Relaxed structures: Fm-3m Ag(100) on Fm-3m KH(100)

9 cells of Ag(100) on 5 of KH(100), with [01-1] along [01-3]; the film is strained by +2.7% and +2.7% in the plane and −3.7% along its normal. The learned potential PET-MAD placed the film on the substrate, for up to three pairs of terminations. DFT then relaxed up to 6 Å on each side of the interface, with the rest of the substrate held and the rest of the film rigid, and the same atoms of each slab alone.

The interface (Ag54H35K35), relaxed in r2SCAN+rVV10:
124
Lattice="3.9764 7.9528 0 -7.9528 3.9764 0 0 0 43.2" pbc="T T F"
K 0 0 6.942
K -3.977 3.976 6.942
K 0 3.976 6.942
K -3.977 7.953 6.942
K 0 7.953 6.942
H -1.993 1.987 6.989
H -5.97 5.963 6.989
H -1.993 5.963 6.989
H 1.983 5.963 6.989
H -1.994 9.94 6.989
H -0.002 0.004 9.752
K -1.979 1.996 9.756
H -3.978 3.98 9.752
H -0.002 3.98 9.752
K -5.955 5.973 9.756
K -1.979 5.973 9.756
K 1.997 5.973 9.756
H -3.978 7.957 9.752
H -0.002 7.957 9.752
K -1.979 9.949 9.756
K 0 0 12.563
H -1.988 1.988 12.563
K -3.976 3.976 12.563
K 0 3.976 12.563
H -5.965 5.965 12.563
H -1.988 5.965 12.563
H 1.988 5.965 12.563
K -3.976 7.953 12.563
K 0 7.953 12.563
H -1.988 9.941 12.563
H 0 0 15.375
K -1.988 1.988 15.375
H -3.976 3.976 15.375
H 0 3.976 15.375
K -5.965 5.965 15.375
K -1.988 5.965 15.375
K 1.988 5.965 15.375
H -3.976 7.953 15.375
H 0 7.953 15.375
K -1.988 9.941 15.375
K 0 0 18.186
H -1.988 1.988 18.186
K -3.976 3.976 18.186
K 0 3.976 18.186
H -5.965 5.965 18.186
H -1.988 5.965 18.186
H 1.988 5.965 18.186
K -3.976 7.953 18.186
K 0 7.953 18.186
H -1.988 9.941 18.186
K -1.982 5.962 20.81
K -1.983 1.989 21.021
H -4.006 3.942 20.998
H 0.038 3.938 20.999
H -7.947 3.973 21.039
K -5.955 5.963 21.022
K 1.991 5.961 21.022
H -4.001 7.985 20.999
H 0.041 7.982 20.999
K -1.981 9.936 21.022
H -1.976 5.956 23.292
K -7.942 3.97 23.815
K -3.737 4.003 23.83
K -0.021 4.198 23.831
K -3.928 7.719 23.83
K -0.217 7.911 23.832
H -2.187 1.696 24.297
H 2.286 5.746 24.296
H -6.234 6.168 24.295
H -1.765 10.216 24.294
Ag -2.448 1.464 26.202
Ag 2.52 5.481 26.201
Ag -6.46 6.43 26.2
Ag -1.499 10.446 26.2
Ag -7.935 3.968 26.742
Ag -1.306 4.043 26.664
Ag -3.879 5.291 26.663
Ag -0.058 6.618 26.665
Ag -2.633 7.865 26.663
Ag -0.599 2.028 28.447
Ag -3.334 3.211 28.392
Ag -5.896 4.584 28.445
Ag 0.776 4.589 28.392
Ag -4.713 7.319 28.391
Ag 1.957 7.326 28.447
Ag -0.604 8.7 28.39
Ag -3.341 9.882 28.446
Ag -1.969 5.954 28.604
Ag -2.625 1.325 30.44
Ag -1.288 3.948 30.437
Ag -7.934 3.966 30.426
Ag -3.976 5.274 30.437
Ag -6.598 6.61 30.439
Ag 0.038 6.635 30.437
Ag -2.649 7.962 30.436
Ag -5.292 9.275 30.439
Ag -1.314 10.584 30.439
Ag -0.644 1.978 32.44
Ag -3.295 3.304 32.44
Ag -5.945 4.629 32.44
Ag 0.682 4.629 32.44
Ag -1.969 5.955 32.44
Ag -4.62 7.28 32.44
Ag 2.007 7.28 32.44
Ag -0.644 8.606 32.44
Ag -3.295 9.931 32.44
Ag -1.309 3.966 34.415
Ag -3.96 5.291 34.415
Ag -6.611 6.616 34.415
Ag 0.016 6.616 34.415
Ag -2.634 7.942 34.415
Ag -5.285 9.267 34.415
Ag 1.342 9.267 34.415
Ag -1.309 10.593 34.415
Ag -3.96 11.918 34.415
Ag -0.647 1.979 36.34
Ag -3.298 3.305 36.34
Ag -5.949 4.63 36.34
Ag 0.678 4.63 36.34
Ag -1.973 5.956 36.34
Ag -4.624 7.281 36.34
Ag 2.004 7.281 36.34
Ag -0.647 8.607 36.34
Ag -3.298 9.932 36.34

The strained slab of Fm-3m Ag(100) alone (Ag54), relaxed in r2SCAN+rVV10:
54
Lattice="3.9764 7.9528 0 -7.9528 3.9764 0 0 0 23.04" pbc="T T F"
Ag -2.632 1.315 6.618
Ag -5.283 2.641 6.618
Ag -7.934 3.966 6.618
Ag -1.307 3.966 6.618
Ag -3.957 5.292 6.618
Ag -6.608 6.617 6.618
Ag 0.019 6.617 6.618
Ag -2.632 7.943 6.618
Ag -5.283 9.268 6.618
Ag -0.644 1.978 8.534
Ag -3.295 3.303 8.534
Ag -5.945 4.629 8.534
Ag 0.682 4.629 8.534
Ag -1.969 5.954 8.534
Ag -4.62 7.28 8.534
Ag 2.007 7.28 8.534
Ag -0.644 8.605 8.534
Ag -3.295 9.931 8.534
Ag -1.306 3.965 10.507
Ag -3.957 5.291 10.507
Ag -6.608 6.616 10.507
Ag 0.02 6.616 10.507
Ag -2.631 7.942 10.507
Ag -5.282 9.267 10.507
Ag 1.345 9.267 10.507
Ag -1.306 10.593 10.507
Ag -3.957 11.918 10.507
Ag -0.642 1.977 12.5
Ag -3.293 3.303 12.5
Ag -5.944 4.628 12.5
Ag 0.683 4.628 12.5
Ag -1.968 5.953 12.5
Ag -4.619 7.279 12.5
Ag 2.009 7.279 12.5
Ag -0.642 8.604 12.5
Ag -3.293 9.93 12.5
Ag -1.308 3.964 14.475
Ag -3.959 5.29 14.475
Ag -6.61 6.615 14.475
Ag 0.018 6.615 14.475
Ag -2.633 7.941 14.475
Ag -5.284 9.266 14.475
Ag 1.343 9.266 14.475
Ag -1.308 10.592 14.475
Ag -3.959 11.917 14.475
Ag -0.646 1.978 16.399
Ag -3.297 3.304 16.399
Ag -5.948 4.629 16.399
Ag 0.679 4.629 16.399
Ag -1.972 5.955 16.399
Ag -4.622 7.28 16.399
Ag 2.005 7.28 16.399
Ag -0.646 8.605 16.399
Ag -3.297 9.931 16.399
